Relaxed point defects in Sc2SiO5 (C2/c)

Each is one defect in a periodic cell, named by the atoms that it adds and removes. Nearby atoms may have rearranged, and its site needn't be the most stable one. Unless it was free, the lattice is the bulk crystal's, which may come from another functional.

One interstitial Ni atom (NiO60Sc24Si12), loosely relaxed in r2SCAN:
97
Lattice="-5.1363 0 8.54 -6.8322 9.6384 -0.0018 -6.8322 -9.6384 -0.0018" pbc="T T T"
Sc -7.528 -8.063 0.116
Sc -7.507 -1.645 0.115
Sc -7.557 4.713 0.111
Ni -5.073 5.931 0.175
O -9.899 0.516 0.535
O -3.108 -2.701 0.563
O -3.145 3.747 0.569
O -7.563 -3.814 0.917
O -7.567 2.605 0.928
O -7.578 9.057 0.877
O -6.423 -6.602 1.144
O -9.344 -1.914 1.244
O -6.422 -0.179 1.162
O -2.526 1.311 1.241
Sc -2.717 -0.768 1.322
Sc -9.559 2.428 1.346
O -9.359 4.501 1.28
O -6.534 6.19 1.27
Sc -9.557 -3.985 1.392
O -11.88 -0.965 1.536
O -5.044 -4.236 1.588
Si -10.293 -0.639 1.602
O -5.041 2.189 1.628
Si -3.467 2.58 1.642
Si -10.302 5.782 1.634
Si -5.944 -0.638 2.643
Si -12.782 2.577 2.625
O -4.366 -1.001 2.673
O -11.208 2.195 2.652
Si -5.966 5.749 2.749
O -11.222 -4.261 2.774
Sc -6.666 -3.98 2.936
Sc -13.491 -0.774 2.893
O -6.875 -1.915 3.031
O -13.718 1.297 3.002
Sc -6.68 2.424 2.963
O -9.803 -6.605 3.118
O -9.842 -0.199 3.102
O -6.892 4.478 3.131
O -9.859 6.24 3.124
O -8.648 9.003 3.329
O -8.653 -3.845 3.375
O -8.673 2.55 3.352
O -13.136 -2.676 3.749
O -6.302 0.505 3.734
O -13.139 3.734 3.701
Sc -8.706 -8.082 4.125
Sc -8.707 -1.649 4.142
Sc -8.742 4.768 4.138
Sc -10.074 -4.809 4.439
Sc -10.104 1.584 4.368
Sc -10.076 8.062 4.378
O -5.661 -3.754 4.84
O -12.458 -0.531 4.791
O -5.626 2.665 4.833
O -10.129 -9.058 5.149
O -10.111 -2.628 5.186
O -10.15 3.809 5.175
O -8.994 -6.318 5.438
O -8.981 0.142 5.412
O -8.911 6.611 5.356
O -11.914 1.891 5.47
O -11.926 -4.529 5.553
Sc -12.081 -2.445 5.592
O -5.051 -1.339 5.617
Sc -5.276 0.75 5.599
Sc -12.133 3.946 5.587
O -14.411 0.981 5.845
O -7.613 4.148 5.832
Si -12.862 -5.819 5.896
Si -6.029 -2.614 5.928
O -7.598 -2.216 5.862
Si -12.832 0.612 5.875
Si -15.253 -2.54 6.812
Si -8.52 -5.828 6.911
O -13.696 -2.138 6.883
Si -8.502 0.593 6.897
O -6.927 0.975 6.925
O -13.78 4.19 6.92
Sc -9.223 -2.479 7.211
O -16.208 -1.292 7.212
Sc -16.032 0.772 7.178
Sc -9.232 3.903 7.167
O -9.464 -4.551 7.263
O -9.448 1.859 7.293
O -12.422 -6.265 7.395
O -12.354 0.179 7.367
O -12.449 6.572 7.43
O -11.199 -8.994 7.601
O -11.208 -2.605 7.633
O -11.257 3.735 7.593
O -15.444 -3.785 7.845
O -8.853 -0.561 7.975
O -15.689 2.669 8.001
Sc -11.292 8.178 8.272
Sc -11.304 -4.791 8.408
Sc -11.278 1.626 8.429

One interstitial Ni atom (NiO60Sc24Si12, charge +1, atomic moments summing to 1 μB), loosely relaxed in r2SCAN:
97
Lattice="-5.1363 0 8.54 -6.8322 9.6384 -0.0018 -6.8322 -9.6384 -0.0018" pbc="T T T"
Sc -7.521 -8.068 0.109
Sc -7.519 4.874 0.095
Sc -7.489 -1.898 0.215
O -3.106 -2.653 0.549
O -3.101 3.743 0.53
O -9.998 0.547 0.6
Ni -8.084 0.473 0.683
O -7.58 -3.9 0.916
O -7.61 2.541 0.912
O -7.583 9.045 0.914
O -6.337 -0.229 1.095
O -6.391 -6.621 1.154
O -2.52 1.324 1.232
O -9.321 4.583 1.232
O -6.409 6.294 1.151
O -9.43 -1.954 1.281
Sc -2.739 -0.734 1.318
Sc -9.597 -4.013 1.355
Sc -9.638 2.574 1.372
O -5.02 -4.226 1.604
O -11.917 -0.97 1.619
O -5.044 2.237 1.553
Si -3.46 2.594 1.612
Si -10.288 5.839 1.63
Si -10.342 -0.664 1.664
Si -5.927 -0.646 2.623
Si -5.951 5.814 2.637
O -11.212 -4.217 2.674
O -4.358 -1.013 2.665
O -11.207 2.22 2.711
Si -12.787 2.576 2.652
Sc -6.676 -3.996 2.942
O -6.898 -1.915 2.949
Sc -6.681 2.47 2.917
Sc -13.534 -0.758 2.961
O -13.721 1.308 3.044
O -6.897 4.536 2.985
O -9.834 -6.586 3.099
O -9.814 -0.167 3.112
O -9.814 6.277 3.119
O -8.658 -3.835 3.359
O -8.672 2.646 3.361
O -8.679 9.049 3.354
O -13.141 -2.681 3.726
O -6.316 0.526 3.664
O -13.147 3.737 3.721
Sc -8.722 -8.048 4.137
Sc -8.717 -1.649 4.138
Sc -8.695 4.825 4.15
Sc -10.084 -4.794 4.394
Sc -10.061 1.651 4.415
Sc -10.078 8.058 4.385
O -5.666 -3.739 4.81
O -5.683 2.672 4.805
O -12.503 -0.53 4.867
O -10.143 -9.011 5.184
O -10.142 -2.594 5.175
O -10.133 3.872 5.187
O -8.972 -6.263 5.414
O -8.948 0.165 5.39
O -8.958 6.625 5.438
O -11.898 -4.538 5.501
O -5.082 -1.31 5.49
Sc -12.126 -2.466 5.615
Sc -5.306 0.754 5.577
O -11.89 1.916 5.556
Sc -12.12 3.988 5.575
Si -12.841 -5.806 5.885
Si -6.022 -2.579 5.881
O -7.597 -2.212 5.852
Si -12.864 0.652 5.909
O -14.438 1.024 5.866
O -7.577 4.24 5.86
Si -8.489 -5.805 6.895
Si -15.332 -2.567 6.931
Si -8.486 0.623 6.876
O -6.911 0.983 6.924
O -13.742 4.204 6.929
O -13.744 -2.235 6.989
Sc -9.236 -2.451 7.195
Sc -16.11 0.772 7.164
O -9.392 1.943 7.197
Sc -9.199 4.024 7.175
O -9.419 -4.529 7.281
O -16.263 -1.287 7.318
O -12.367 -6.274 7.368
O -12.404 0.255 7.425
O -12.387 6.609 7.371
O -11.238 -9.041 7.617
O -11.204 -2.687 7.616
O -11.21 3.846 7.653
O -15.71 -3.732 7.991
O -8.875 -0.512 7.958
O -15.698 2.687 7.979
Sc -11.188 1.813 8.292
Sc -11.238 -4.84 8.407
Sc -11.292 8.093 8.42

One interstitial Ni atom (NiO60Sc24Si12, charge +3, atomic moments summing to 1 μB), loosely relaxed in r2SCAN:
97
Lattice="-5.1363 0 8.54 -6.8322 9.6384 -0.0018 -6.8322 -9.6384 -0.0018" pbc="T T T"
Sc -7.568 -1.777 0.036
Sc -7.507 -8.047 0.137
O -3.017 -2.677 0.504
O -3.115 3.735 0.53
O -9.779 0.585 0.668
O -7.562 -3.848 0.922
O -7.541 9.084 0.933
O -9.411 -1.972 1.106
O -7.613 2.244 1.061
O -6.322 -6.618 1.161
O -6.724 -0.272 1.246
O -2.501 1.323 1.221
O -9.25 4.574 1.234
O -6.442 6.356 1.182
Sc -9.577 -4.013 1.342
Sc -2.705 -0.735 1.298
Sc -9.785 2.626 1.295
O -5.047 2.169 1.505
O -4.968 -4.228 1.592
Si -10.252 -0.683 1.586
Si -3.466 2.567 1.593
Si -10.237 5.84 1.605
O -11.83 -0.915 1.681
Ni -8.118 0.797 2.129
O -4.404 -0.916 2.579
O -11.265 -4.229 2.669
Si -5.982 -0.682 2.674
Si -12.769 2.567 2.667
Si -5.996 5.839 2.656
O -11.188 2.168 2.756
Sc -6.657 -4.013 2.918
Sc -13.53 -0.735 2.962
O -9.509 -0.272 3.014
O -13.734 1.323 3.04
Sc -6.45 2.626 2.966
O -6.983 4.574 3.027
O -9.913 -6.618 3.1
O -9.79 6.357 3.078
O -6.823 -1.972 3.154
O -8.621 2.244 3.199
O -8.672 -3.848 3.338
O -8.693 9.084 3.328
O -6.453 0.585 3.593
O -13.119 3.735 3.73
O -13.217 -2.677 3.756
Sc -8.727 -8.047 4.124
Sc -8.665 -1.777 4.224
Sc -8.691 5.065 4.264
Sc -10.126 8.143 4.331
Sc -10.111 -4.806 4.385
Sc -10.089 1.659 4.536
O -5.613 -3.75 4.822
O -12.407 -0.506 4.791
O -5.696 2.679 4.873
O -10.08 3.805 5.093
O -10.143 -9.019 5.197
O -10.137 -2.663 5.191
O -8.964 -6.258 5.387
O -5.142 -1.251 5.383
O -9.001 0.104 5.42
O -11.924 -4.537 5.507
O -9.096 6.699 5.466
Sc -12.116 -2.466 5.582
O -11.909 1.912 5.636
Sc -12.127 3.982 5.572
Sc -5.305 0.773 5.664
Si -5.991 -2.559 5.848
O -14.423 0.951 5.837
Si -12.875 -5.778 5.94
O -7.581 -2.26 5.925
Si -12.845 0.591 5.9
O -7.612 4.275 5.902
Si -8.496 -5.778 6.861
O -13.789 -2.261 6.875
Si -8.526 0.591 6.9
O -13.758 4.274 6.898
Si -15.379 -2.559 6.953
O -6.948 0.95 6.963
Sc -16.066 0.773 7.136
Sc -9.254 -2.466 7.219
O -9.462 1.912 7.164
Sc -9.243 3.982 7.229
O -9.445 -4.536 7.294
O -12.275 6.699 7.334
O -12.407 -6.257 7.414
O -16.227 -1.251 7.418
O -12.371 0.105 7.38
O -11.228 -9.019 7.604
O -11.233 -2.663 7.61
O -11.29 3.805 7.707
O -15.675 2.679 7.928
O -15.757 -3.75 7.978
O -8.964 -0.506 8.009
Sc -11.281 1.659 8.264
Sc -11.258 -4.806 8.415
Sc -12.678 5.065 8.536
Sc -11.244 8.143 8.47

One interstitial Fe atom (FeO60Sc24Si12, charge +2, atomic moments summing to 3.9 μB), loosely relaxed in r2SCAN:
97
Lattice="-5.1363 0 8.54 -6.8322 9.6384 -0.0018 -6.8322 -9.6384 -0.0018" pbc="T T T"
Sc -7.535 4.965 0.04
Sc -7.515 -8.046 0.121
Sc -7.534 -1.744 0.05
O -3.054 -2.665 0.529
O -3.106 3.741 0.534
O -9.877 0.559 0.624
O -7.559 -3.836 0.919
O -7.558 9.075 0.919
O -7.649 2.358 0.958
O -9.388 -1.943 1.145
O -6.344 -6.613 1.16
O -6.563 -0.251 1.215
O -2.514 1.325 1.219
O -9.281 4.581 1.248
O -6.436 6.327 1.158
Sc -9.567 -4.001 1.332
Sc -2.709 -0.732 1.303
Sc -9.704 2.597 1.295
O -5.055 2.203 1.518
O -4.992 -4.213 1.603
O -11.878 -0.977 1.635
Si -10.309 -0.685 1.585
Si -3.471 2.578 1.598
Si -10.258 5.842 1.623
Fe -8.117 0.681 2.13
O -4.356 -0.978 2.625
Si -5.976 5.842 2.637
O -11.242 -4.214 2.657
Si -5.924 -0.685 2.676
O -11.179 2.203 2.742
Si -12.762 2.578 2.663
Sc -6.667 -4.002 2.929
Sc -13.525 -0.732 2.957
O -9.671 -0.251 3.046
O -13.72 1.325 3.041
Sc -6.53 2.597 2.966
O -6.953 4.581 3.013
O -9.89 -6.614 3.101
O -6.846 -1.943 3.116
O -9.797 6.327 3.102
O -8.675 -3.836 3.342
O -8.585 2.358 3.302
O -8.677 9.075 3.342
O -6.356 0.558 3.636
O -13.18 -2.666 3.732
O -13.128 3.741 3.727
Sc -8.719 -8.046 4.139
Sc -8.7 -1.744 4.21
Sc -8.698 4.966 4.221
Sc -10.114 -4.805 4.38
Sc -10.088 8.116 4.37
Sc -10.063 1.703 4.505
O -5.643 -3.75 4.819
O -12.448 -0.51 4.81
O -5.667 2.686 4.857
O -10.111 3.829 5.129
O -10.14 -9.022 5.191
O -10.144 -2.651 5.192
O -8.971 -6.249 5.393
O -5.112 -1.283 5.437
O -8.986 0.124 5.405
O -9.036 6.646 5.449
O -11.925 -4.528 5.507
Sc -12.126 -2.458 5.58
Sc -5.302 0.764 5.629
O -11.914 1.917 5.623
Sc -12.132 3.983 5.587
Si -12.864 -5.784 5.926
Si -6.008 -2.573 5.863
O -7.593 -2.243 5.903
Si -12.851 0.607 5.912
O -14.43 0.975 5.86
O -7.605 4.248 5.884
Si -8.506 -5.784 6.874
Si -15.363 -2.574 6.937
O -13.777 -2.243 6.897
Si -8.519 0.607 6.888
O -6.94 0.975 6.94
O -13.765 4.248 6.917
Sc -9.245 -2.457 7.22
Sc -16.068 0.765 7.172
O -9.456 1.917 7.177
Sc -9.237 3.983 7.214
O -9.445 -4.528 7.294
O -12.4 -6.249 7.408
O -16.257 -1.283 7.363
O -12.385 0.124 7.395
O -12.334 6.646 7.352
O -11.23 -9.022 7.61
O -11.226 -2.651 7.609
O -11.258 3.829 7.672
O -15.703 2.687 7.943
O -15.727 -3.751 7.981
O -8.923 -0.51 7.99
Sc -11.307 1.703 8.296
Sc -11.256 -4.805 8.421
Sc -11.283 8.116 8.431

One interstitial Fe atom (FeO60Sc24Si12, charge +4, atomic moments summing to 3.8 μB), loosely relaxed in r2SCAN:
97
Lattice="-5.1363 0 8.54 -6.8322 9.6384 -0.0018 -6.8322 -9.6384 -0.0018" pbc="T T T"
Sc -7.56 -1.8 0.026
Sc -7.496 -8.05 0.15
O -2.991 -2.695 0.497
O -3.112 3.732 0.523
O -9.839 0.603 0.659
O -7.551 -3.852 0.932
O -7.534 9.095 0.941
O -7.698 2.18 1.025
O -9.418 -1.985 1.053
O -6.232 -6.653 1.162
O -2.51 1.321 1.209
O -6.46 6.364 1.182
Sc -9.575 -4.02 1.337
Sc -2.698 -0.736 1.284
O -6.811 -0.29 1.333
Sc -9.915 2.657 1.256
O -9.253 4.555 1.253
O -5.078 2.179 1.425
Si -10.264 -0.707 1.539
O -4.958 -4.232 1.601
Si -3.487 2.556 1.568
Si -10.229 5.84 1.613
O -11.829 -0.943 1.71
Fe -8.118 0.823 2.128
O -4.404 -0.942 2.551
Si -6.005 5.839 2.648
O -11.276 -4.232 2.661
Si -5.969 -0.707 2.721
Si -12.748 2.556 2.693
O -11.157 2.179 2.837
Sc -6.659 -4.02 2.923
O -9.42 -0.292 2.927
Sc -13.536 -0.737 2.976
Sc -6.321 2.655 3.006
O -6.981 4.554 3.007
O -10.002 -6.653 3.098
O -13.725 1.32 3.05
O -9.772 6.365 3.078
O -6.816 -1.985 3.205
O -8.538 2.18 3.233
O -8.682 -3.852 3.329
O -8.7 9.096 3.319
O -6.394 0.602 3.603
O -13.124 3.732 3.738
O -13.245 -2.698 3.764
Sc -8.737 -8.05 4.11
Sc -8.673 -1.799 4.235
Sc -8.663 5.103 4.27
Sc -10.119 8.146 4.325
Sc -10.127 -4.806 4.379
Sc -10.062 1.748 4.652
O -5.612 -3.748 4.823
O -12.411 -0.506 4.806
O -5.666 2.685 4.907
O -10.072 3.835 5.099
O -10.142 -9.026 5.193
O -10.145 -2.67 5.19
O -8.957 -6.249 5.354
O -5.144 -1.248 5.358
O -8.991 0.104 5.389
O -11.924 -4.536 5.521
O -9.09 6.72 5.473
Sc -12.121 -2.47 5.581
Sc -12.141 4.011 5.573
Sc -5.299 0.765 5.682
O -11.906 1.918 5.718
Si -5.994 -2.549 5.838
O -14.425 0.954 5.837
O -7.585 -2.259 5.924
Si -12.854 0.58 5.921
O -7.607 4.272 5.902
Si -12.869 -5.772 5.971
Si -8.5 -5.772 6.83
O -13.784 -2.26 6.877
Si -8.517 0.58 6.878
O -13.763 4.271 6.899
Si -15.376 -2.549 6.963
O -6.945 0.953 6.964
Sc -16.072 0.765 7.119
O -9.464 1.919 7.081
Sc -9.25 -2.469 7.22
Sc -9.229 4.011 7.227
O -9.445 -4.535 7.28
O -12.28 6.718 7.328
O -12.414 -6.249 7.447
O -16.225 -1.247 7.444
O -12.378 0.104 7.41
O -11.227 -9.027 7.608
O -11.225 -2.671 7.611
O -11.298 3.833 7.701
O -15.704 2.686 7.894
O -15.759 -3.748 7.977
O -8.962 -0.504 7.994
Sc -11.306 1.746 8.15
Sc -11.243 -4.806 8.422
Sc -12.706 5.101 8.532
Sc -11.251 8.145 8.475

One interstitial Fe atom (FeO60Sc24Si12, atomic moments summing to 2 μB), loosely relaxed in r2SCAN:
97
Lattice="-5.1363 0 8.54 -6.8322 9.6384 -0.0018 -6.8322 -9.6384 -0.0018" pbc="T T T"
Sc -7.511 -1.64 0.094
Sc -7.535 4.678 0.104
O -3.045 -2.713 0.509
O -9.846 0.506 0.546
O -2.972 3.666 0.522
Fe -12.645 0.479 0.612
O -7.536 -3.715 0.905
O -7.562 2.598 0.919
O -7.458 8.709 0.954
O -6.404 -0.184 1.147
O -6.532 -6.378 1.23
O -9.342 -1.94 1.236
O -6.345 6.031 1.154
Sc -9.5 -4.004 1.323
Sc -2.627 -0.807 1.315
O -2.518 1.26 1.252
Sc -9.558 2.436 1.328
O -9.335 4.505 1.278
O -4.995 -4.157 1.602
Si -10.199 -0.632 1.633
O -5.029 2.245 1.59
Si -3.442 2.551 1.63
Si -10.246 5.813 1.617
O -11.801 -0.98 1.67
O -11.146 -4.277 2.645
O -4.343 -1.025 2.645
Si -5.916 -0.642 2.629
O -11.251 2.177 2.596
Si -12.824 2.62 2.626
Si -5.897 5.706 2.678
Sc -6.631 -3.982 2.926
Sc -6.682 2.425 2.946
O -6.861 -1.904 3.043
Sc -13.541 -0.799 2.975
O -13.723 1.321 3.027
O -9.801 -6.621 3.106
O -9.738 -0.164 3.108
O -6.862 4.477 3.117
O -9.77 6.285 3.089
O -8.623 -3.865 3.325
O -8.68 2.571 3.346
O -8.664 9.025 3.359
O -13.078 -2.702 3.664
O -6.274 0.525 3.698
O -13.096 3.752 3.755
Sc -8.718 -8.097 4.15
Sc -8.74 4.782 4.12
Sc -8.667 -1.638 4.16
Sc -10.042 -4.813 4.374
Sc -10.113 1.605 4.361
Sc -10.101 8.073 4.4
O -5.618 -3.727 4.793
O -12.475 -0.538 4.821
O -5.681 2.693 4.852
O -10.154 -9.093 5.14
O -10.097 -2.616 5.156
O -10.138 3.802 5.177
O -11.919 -4.48 5.338
O -9.011 -6.31 5.434
O -9.034 0.136 5.429
O -8.979 6.569 5.396
O -11.908 1.892 5.498
Sc -12.084 -2.441 5.572
O -5.072 -1.308 5.612
Sc -5.307 0.785 5.607
Sc -12.12 3.971 5.6
Si -12.875 -5.698 5.815
O -7.631 4.251 5.827
Si -5.994 -2.612 5.905
O -7.57 -2.233 5.872
Si -12.851 0.624 5.89
O -14.425 0.982 5.857
Si -8.52 -5.838 6.907
Si -15.336 -2.615 6.876
O -13.754 -2.267 6.919
Si -8.539 0.604 6.902
O -6.99 1.048 6.88
O -13.77 4.15 6.912
Sc -9.198 -2.463 7.186
O -16.287 -1.34 7.232
Sc -16.139 0.764 7.169
Sc -9.25 3.938 7.175
O -9.432 -4.532 7.258
O -9.469 1.876 7.308
O -12.372 6.441 7.349
O -12.447 -5.932 7.356
O -12.375 0.162 7.373
O -11.297 -8.414 7.47
O -11.201 -2.597 7.588
O -11.219 3.757 7.616
O -15.752 -3.75 7.982
O -8.837 -0.56 7.98
O -15.681 2.677 8.015
Sc -11.238 -4.67 8.424
Sc -11.277 1.616 8.419
Sc -12.908 -7.591 8.519
Sc -11.14 7.668 8.468

One interstitial Fe atom (FeO60Sc24Si12, charge -2, atomic moments summing to 2 μB), loosely relaxed in r2SCAN:
97
Lattice="-5.1363 0 8.54 -6.8322 9.6384 -0.0018 -6.8322 -9.6384 -0.0018" pbc="T T T"
Sc -7.535 -8.089 0.104
Sc -7.547 -1.723 0.147
Sc -7.568 4.981 0.265
Fe -5.156 5.627 0.255
O -9.79 0.475 0.503
O -3.143 -2.744 0.558
O -3.203 3.736 0.575
O -7.59 9.211 0.807
O -7.626 -3.838 0.925
O -7.506 2.597 0.87
O -6.428 -6.622 1.136
O -2.568 1.282 1.131
O -6.459 -0.218 1.174
O -9.379 -1.946 1.318
Sc -2.667 -0.799 1.301
Sc -9.488 2.413 1.323
O -9.401 4.498 1.424
O -5.11 -4.24 1.548
Sc -9.679 -4.024 1.494
O -11.86 -0.812 1.526
Si -10.268 -0.613 1.61
Si -3.444 2.546 1.645
O -7.132 6.825 1.56
O -5.011 2.115 1.669
Si -10.379 5.781 1.657
Si -5.84 5.802 2.395
O -4.365 -0.955 2.646
O -11.182 2.187 2.617
Si -12.772 2.54 2.611
Si -5.946 -0.615 2.667
Sc -13.507 -0.975 2.822
O -11.187 -4.57 2.949
Sc -6.698 -4.012 2.938
Sc -6.614 2.562 2.938
O -6.936 4.602 2.941
O -6.863 -1.911 3.05
O -13.682 1.25 3.005
O -9.663 -6.708 3.093
O -9.795 -0.155 3.094
O -10.011 6.259 3.16
O -8.615 2.546 3.313
O -8.649 8.996 3.299
O -8.65 -3.836 3.443
O -12.757 -2.733 3.671
O -6.313 0.563 3.716
O -13.09 3.713 3.695
Sc -8.733 4.784 3.997
Sc -8.624 -8.139 4.138
Sc -8.725 -1.652 4.133
Sc -10.096 1.64 4.342
Sc -10.085 8.085 4.362
Sc -10.059 -4.829 4.534
O -12.479 -0.532 4.783
O -5.523 2.726 4.823
O -5.722 -3.771 4.868
O -10.101 -9.095 5.147
O -10.122 3.768 5.103
O -10.113 -2.605 5.227
O -8.837 6.641 5.286
O -9.033 0.167 5.407
O -8.92 -6.38 5.458
O -5.089 -1.325 5.49
Sc -12.089 -2.437 5.555
Sc -5.254 0.763 5.585
O -11.901 1.903 5.555
Sc -12.101 3.984 5.662
O -7.594 4.136 5.691
O -11.887 -4.518 5.763
Si -12.857 -5.81 5.901
Si -6.058 -2.569 5.898
O -7.624 -2.17 5.854
Si -12.809 0.589 5.895
O -14.391 0.936 5.904
Si -15.262 -2.574 6.795
Si -8.471 -5.867 6.933
O -13.713 -2.133 6.897
Si -8.526 0.587 6.889
O -6.955 0.979 6.866
O -13.739 4.16 7.002
Sc -9.165 3.866 7.074
O -9.447 -4.59 7.219
Sc -9.245 -2.505 7.212
O -16.265 -1.366 7.217
Sc -16.047 0.723 7.189
O -9.495 1.844 7.311
O -12.552 -6.279 7.422
O -12.299 0.108 7.363
O -12.495 6.67 7.412
O -11.197 -8.955 7.534
O -11.118 4.175 7.565
O -11.202 -2.632 7.7
O -15.447 -3.842 7.781
O -8.868 -0.58 7.958
O -15.681 2.642 8.026
Sc -11.379 -4.769 8.356
Sc -11.305 8.082 8.423
Sc -11.261 1.489 8.51

One interstitial Fe atom (FeO60Sc24Si12, charge -1, atomic moments summing to 1.1 μB), loosely relaxed in r2SCAN:
97
Lattice="-5.1363 0 8.54 -6.8322 9.6384 -0.0018 -6.8322 -9.6384 -0.0018" pbc="T T T"
Sc -7.544 -8.065 0.11
Sc -7.541 -1.748 0.143
Sc -7.575 4.852 0.183
Fe -5.305 5.803 0.255
O -9.826 0.489 0.507
O -3.11 -2.723 0.56
O -3.143 3.722 0.573
O -7.507 2.569 0.847
O -7.615 -3.838 0.923
O -7.601 9.164 0.87
O -6.43 -6.617 1.151
O -6.431 -0.246 1.166
O -2.551 1.279 1.165
O -9.374 -1.939 1.311
Sc -2.708 -0.777 1.319
Sc -9.502 2.408 1.325
O -9.403 4.479 1.344
O -6.804 6.551 1.279
Sc -9.689 -4.019 1.465
O -11.872 -0.865 1.506
O -5.081 -4.215 1.562
Si -10.28 -0.619 1.601
O -5.008 2.134 1.647
Si -3.437 2.55 1.65
Si -10.338 5.778 1.642
Si -5.809 5.761 2.484
O -11.181 2.194 2.63
Si -12.764 2.56 2.624
O -4.361 -0.984 2.671
Si -5.942 -0.638 2.669
Sc -6.696 -4.003 2.931
Sc -13.468 -0.842 2.865
Sc -6.62 2.523 2.93
O -6.902 4.57 2.945
O -11.16 -4.507 2.952
O -13.679 1.276 3.034
O -9.698 -6.695 3.109
O -6.868 -1.918 3.058
O -9.827 -0.16 3.094
O -9.911 6.245 3.136
O -8.616 2.568 3.317
O -8.63 8.963 3.321
O -8.646 -3.826 3.436
O -12.872 -2.7 3.642
O -6.306 0.55 3.704
O -13.088 3.727 3.705
Sc -8.715 4.762 4.047
Sc -8.736 -1.65 4.12
Sc -8.653 -8.12 4.15
Sc -10.091 1.646 4.359
Sc -10.073 8.064 4.381
Sc -10.029 -4.805 4.553
O -5.697 -3.753 4.842
O -12.505 -0.532 4.792
O -5.59 2.709 4.821
O -10.113 -9.086 5.148
O -10.116 3.754 5.116
O -10.129 -2.598 5.215
O -9.025 0.181 5.409
O -8.919 6.584 5.363
O -8.953 -6.381 5.461
O -5.089 -1.311 5.502
Sc -12.109 -2.453 5.552
Sc -5.272 0.769 5.579
O -11.899 1.898 5.565
Sc -12.092 3.988 5.622
O -11.884 -4.52 5.688
O -7.629 -2.172 5.831
O -7.588 4.183 5.765
Si -12.848 -5.804 5.904
Si -6.06 -2.566 5.88
Si -12.823 0.599 5.905
O -14.402 0.959 5.907
Si -15.292 -2.585 6.84
Si -8.479 -5.868 6.925
O -13.722 -2.22 6.909
Si -8.537 0.606 6.895
O -6.963 0.992 6.893
O -13.737 4.131 6.953
Sc -9.171 3.895 7.136
O -9.426 -4.569 7.209
Sc -9.236 -2.484 7.208
O -16.245 -1.327 7.221
Sc -16.052 0.745 7.19
O -9.502 1.865 7.32
O -12.48 -6.279 7.409
O -12.327 0.08 7.363
O -12.502 6.669 7.388
O -11.222 -8.975 7.554
O -11.109 4.214 7.566
O -11.199 -2.649 7.68
O -15.545 -3.803 7.894
O -8.889 -0.558 7.968
O -15.697 2.654 8.026
Sc -11.353 8.172 8.333
Sc -11.343 -4.771 8.378
Sc -11.252 1.438 8.505

One interstitial Fe atom (FeO60Sc24Si12, charge +1, atomic moments summing to 2.9 μB), loosely relaxed in r2SCAN:
97
Lattice="-5.1363 0 8.54 -6.8322 9.6384 -0.0018 -6.8322 -9.6384 -0.0018" pbc="T T T"
Sc -7.513 -8.049 0.118
Sc -7.527 -1.699 0.071
Sc -7.531 4.879 0.081
O -3.088 -2.658 0.543
O -3.095 3.743 0.535
O -9.937 0.54 0.557
O -7.56 -3.825 0.917
O -7.635 2.48 0.909
O -7.566 9.052 0.913
O -6.423 6.3 1.147
O -6.367 -6.605 1.161
O -9.378 -1.926 1.166
O -6.498 -0.214 1.206
O -2.506 1.322 1.23
O -9.306 4.58 1.25
Sc -9.561 -3.99 1.326
Sc -2.716 -0.738 1.317
Sc -9.678 2.556 1.304
O -5.037 2.201 1.533
O -5.011 -4.213 1.606
O -11.883 -0.995 1.611
Si -10.313 -0.664 1.581
Si -3.46 2.582 1.601
Si -10.274 5.836 1.629
Fe -8.117 0.748 2.13
O -4.351 -0.996 2.649
Si -5.96 5.836 2.631
O -11.224 -4.214 2.655
Si -5.921 -0.664 2.679
O -11.197 2.201 2.728
Si -12.774 2.582 2.659
Sc -6.673 -3.99 2.934
Sc -13.519 -0.738 2.943
O -13.729 1.322 3.03
Sc -6.556 2.556 2.956
O -6.928 4.58 3.01
O -9.867 -6.606 3.1
O -6.856 -1.926 3.094
O -9.736 -0.214 3.054
O -9.81 6.3 3.113
O -8.674 -3.825 3.344
O -8.668 9.053 3.348
O -8.598 2.48 3.351
O -13.146 -2.659 3.717
O -6.297 0.54 3.704
O -13.139 3.743 3.726
Sc -8.721 -8.049 4.143
Sc -8.707 -1.699 4.189
Sc -8.703 4.879 4.18
Sc -10.107 -4.796 4.379
Sc -10.079 8.087 4.386
Sc -10.062 1.685 4.458
O -5.658 -3.754 4.823
O -12.468 -0.513 4.812
O -5.638 2.689 4.858
O -10.128 3.824 5.149
O -10.139 -9.027 5.182
O -10.144 -2.628 5.185
O -8.972 -6.241 5.393
O -8.983 0.135 5.409
O -9 6.606 5.429
O -11.922 -4.519 5.514
O -5.09 -1.308 5.491
Sc -12.126 -2.45 5.587
Sc -5.296 0.758 5.619
O -11.915 1.911 5.593
Sc -12.133 3.975 5.598
Si -12.855 -5.788 5.919
Si -6.016 -2.588 5.884
O -7.597 -2.23 5.89
Si -12.854 0.615 5.908
O -14.431 0.989 5.862
O -7.6 4.226 5.873
Si -8.515 -5.788 6.882
Si -15.355 -2.588 6.917
O -13.773 -2.231 6.91
Si -8.516 0.615 6.893
O -6.939 0.988 6.938
O -13.77 4.226 6.928
Sc -9.243 -2.45 7.214
Sc -16.074 0.759 7.182
O -9.455 1.912 7.208
Sc -9.237 3.975 7.203
O -9.447 -4.518 7.288
O -16.28 -1.308 7.309
O -12.398 -6.241 7.408
O -12.388 0.135 7.391
O -12.37 6.606 7.372
O -11.231 -9.027 7.619
O -11.226 -2.628 7.616
O -11.241 3.825 7.652
O -15.732 2.689 7.942
O -15.713 -3.754 7.977
O -8.903 -0.513 7.988
Sc -11.308 1.685 8.343
Sc -11.263 -4.796 8.421
Sc -11.292 8.087 8.414
